Relaxed surfaces of LaFe9Si4 (I4/mcm)

Miller indices refer to the conventional cell with roughly a = 7.9 Å, c = 11.7 Å. A slab's termination, or an adsorbate's site, needn't be the most stable one. Unless it was free, the lattice is the bulk crystal's, which may come from another functional.

A (110) slab with Fe5La3Si8 beyond the crystal's formula (Fe32La6Si20, net moment 77.5 μB), relaxed in r2SCAN:
58
Lattice="8.1557 0 0 -0.2043 8.1532 0 0 0 27.0286" pbc="T T F"
La 6.066 2.038 8.044
La 1.886 6.115 8.044
Si 1.026 1.052 8.585
Si 2.949 3.024 8.585
Si 6.983 5.12 8.616
Si 4.944 7.109 8.616
Fe 3.438 0.624 9.325
Fe 0.537 3.453 9.325
Fe 4.585 4.702 9.292
Fe 7.342 7.528 9.292
Fe 5.597 0.365 10.633
Fe 1.988 2.038 10.596
Fe 6.534 3.712 10.633
Fe 0.224 5.605 10.633
Fe 5.964 6.115 10.647
Fe 3.547 6.625 10.633
Si 7.733 1.535 10.731
Si 4.399 2.542 10.731
Si 2.431 4.461 10.731
Si 1.341 7.769 10.731
Fe 3.459 0.603 11.946
Fe 0.517 3.473 11.946
Fe 4.545 4.66 11.997
Fe 7.382 7.57 11.997
Fe 1.065 1.092 12.729
Fe 2.91 2.984 12.729
Si 6.975 5.128 12.687
Si 4.952 7.102 12.687
La 6.066 2.038 13.514
La 1.886 6.115 13.514
Si 3 1.051 14.342
Si 0.976 3.025 14.342
Fe 5.041 5.169 14.3
Fe 6.886 7.061 14.3
Fe 0.569 0.583 15.031
Fe 3.407 3.493 15.031
Fe 7.435 4.68 15.082
Fe 4.492 7.55 15.082
Si 6.611 0.385 16.297
Si 5.521 3.692 16.297
Si 3.553 5.611 16.297
Si 0.219 6.618 16.297
Fe 4.404 1.528 16.396
Fe 1.988 2.038 16.382
Fe 7.727 2.549 16.396
Fe 1.417 4.441 16.396
Fe 5.964 6.115 16.433
Fe 2.354 7.788 16.396
Fe 0.61 0.625 17.737
Fe 3.366 3.452 17.737
Fe 7.414 4.7 17.704
Fe 4.513 7.53 17.704
Si 3.007 1.044 18.413
Si 0.968 3.033 18.413
Si 5.002 5.129 18.444
Si 6.925 7.101 18.444
La 6.066 2.038 18.985
La 1.886 6.115 18.985

A (110) slab with Fe3La5Si10 beyond the crystal's formula (Fe66La12Si38, net moment 160.8 μB), relaxed in r2SCAN:
116
Lattice="8.1557 0 0 0.4086 16.3063 0 0 0 27.0286" pbc="T T F"
La 2.078 2.022 8.046
La 6.284 6.094 8.045
La 2.325 10.196 8.045
La 6.467 14.269 8.047
Si 5.128 1.072 8.615
Si 7.141 3.034 8.634
Fe 3.052 5.237 8.587
Si 1.311 7.03 8.568
Si 5.382 9.194 8.628
Si 7.414 11.174 8.61
Si 3.365 13.273 8.59
Si 1.417 15.258 8.588
Fe 4.712 3.509 9.241
Fe 7.515 0.633 9.3
Fe 7.796 8.75 9.251
Fe 5.016 11.603 9.293
Fe 0.95 12.853 9.323
Fe 3.836 15.684 9.325
Fe 0.695 4.688 9.371
Fe 3.666 7.57 9.368
Fe 6.121 2.064 10.641
Fe 0.403 2.54 10.642
Si 2.629 3.707 10.638
Si 4.584 5.607 10.637
Fe 5.818 7.783 10.648
Fe 3.988 9.698 10.647
Fe 6.415 10.17 10.635
Fe 0.654 10.712 10.63
Fe 6.947 12.582 10.627
Fe 2.393 14.268 10.597
Fe 5.987 15.953 10.623
Si 1.534 0.381 10.734
Fe 3.723 1.516 10.652
Fe 6.727 4.449 10.674
Fe 2.182 6.127 10.673
Si 7.924 6.603 10.745
Si 1.778 8.562 10.734
Si 2.849 11.847 10.734
Si 4.808 13.766 10.731
Si 8.129 14.769 10.726
Fe 0.925 12.832 11.948
Fe 7.567 0.581 11.984
Fe 4.718 3.505 12.006
Fe 0.701 4.651 11.985
Fe 3.7 7.572 11.975
Fe 7.82 8.729 12
Fe 4.972 11.645 11.988
Fe 3.859 15.7 11.958
Si 5.148 1.054 12.681
Si 7.153 3.009 12.684
Fe 3.114 5.177 12.713
Fe 1.287 7.067 12.735
Si 5.392 9.221 12.69
Si 7.391 11.171 12.687
Fe 3.32 13.314 12.73
Fe 1.453 15.213 12.727
La 2.091 2.042 13.505
La 6.269 6.111 13.524
La 2.305 10.2 13.523
La 6.464 14.26 13.505
Fe 7.073 1.086 14.294
Fe 5.246 2.976 14.315
Si 1.207 5.144 14.345
Si 3.212 7.099 14.348
Fe 7.316 9.247 14.302
Fe 5.449 11.146 14.299
Si 1.378 13.289 14.342
Si 3.376 15.239 14.339
Fe 7.659 3.503 15.044
Fe 3.642 4.648 15.023
Fe 0.793 7.572 15.045
Fe 3.796 12.814 15.04
Fe 0.948 15.73 15.029
Fe 4.66 0.581 15.054
Fe 4.909 8.759 15.071
Fe 7.843 11.628 15.081
Si 0.436 1.55 16.283
Si 6.826 7.772 16.294
Si 0.64 9.691 16.302
Si 3.961 10.693 16.298
Si 5.919 12.612 16.295
Si 6.991 15.898 16.294
Fe 2.543 0.37 16.38
Fe 6.178 2.026 16.356
Si 3.776 2.547 16.391
Fe 1.633 3.704 16.355
Si 5.731 4.446 16.391
Fe 7.957 5.613 16.387
Fe 2.239 6.089 16.388
Fe 4.637 6.637 16.376
Fe 2.781 8.507 16.405
Fe 6.376 10.192 16.432
Fe 1.822 11.878 16.402
Fe 8.115 13.748 16.398
Fe 2.354 14.29 16.393
Fe 4.781 14.761 16.381
Fe 4.694 0.583 17.661
Fe 7.665 3.465 17.657
Fe 0.845 7.52 17.728
Fe 4.933 8.776 17.703
Fe 7.819 11.607 17.706
Fe 3.752 12.856 17.736
Fe 3.648 4.644 17.788
Fe 0.973 15.71 17.778
Fe 5.308 2.916 18.442
Si 1.219 5.119 18.395
Si 3.232 7.081 18.413
Si 7.351 9.201 18.441
Si 5.403 11.187 18.438
Si 1.354 13.286 18.419
Si 3.386 15.266 18.4
Si 7.049 1.123 18.46
La 2.076 2.06 18.984
La 6.282 6.131 18.983
La 2.301 10.19 18.982
La 6.444 14.264 18.983

A (110) slab with Fe7La3Si6 beyond the crystal's formula (Fe34La6Si18, net moment 83 μB), relaxed in r2SCAN:
58
Lattice="8.1557 0 0 -0.2043 8.1532 0 0 0 27.0286" pbc="T T F"
La 6.076 2.056 8.047
La 1.903 6.126 8.047
Si 1.096 1.123 8.578
Fe 2.849 2.921 8.595
Si 6.961 5.135 8.628
Si 4.959 7.087 8.628
Fe 4.528 4.643 9.244
Fe 7.358 7.545 9.257
Fe 3.453 0.582 9.371
Fe 0.495 3.466 9.371
Fe 5.599 0.359 10.642
Si 4.38 2.544 10.64
Si 2.433 4.442 10.64
Fe 0.219 5.606 10.642
Fe 5.961 6.112 10.631
Si 7.71 1.554 10.74
Fe 1.975 2.025 10.678
Fe 6.527 3.717 10.665
Fe 3.553 6.618 10.665
Si 1.361 7.746 10.74
Fe 3.49 0.584 11.988
Fe 0.496 3.503 11.988
Fe 4.535 4.65 11.994
Fe 7.393 7.58 11.987
Fe 1.061 1.088 12.733
Fe 2.914 2.988 12.715
Si 6.956 5.15 12.685
Si 4.974 7.082 12.685
La 6.052 2.052 13.514
La 1.899 6.102 13.514
Si 2.977 1.071 14.344
Si 0.996 3.003 14.344
Fe 5.037 5.165 14.313
Fe 6.89 7.065 14.296
Fe 0.559 0.573 15.042
Fe 3.417 3.503 15.035
Fe 7.455 4.65 15.041
Fe 4.462 7.569 15.041
Si 6.591 0.407 16.288
Si 0.242 6.599 16.288
Fe 4.399 1.535 16.364
Fe 1.991 2.041 16.398
Fe 7.732 2.547 16.387
Si 5.518 3.711 16.388
Fe 1.425 4.436 16.364
Si 3.571 5.609 16.388
Fe 5.976 6.128 16.351
Fe 2.353 7.794 16.387
Fe 7.456 4.687 17.657
Fe 4.499 7.571 17.657
Fe 0.593 0.608 17.771
Fe 3.424 3.51 17.785
Si 2.993 1.066 18.4
Si 0.991 3.018 18.4
Fe 5.103 5.232 18.434
Si 6.856 7.03 18.451
La 6.048 2.027 18.982
La 1.875 6.097 18.982
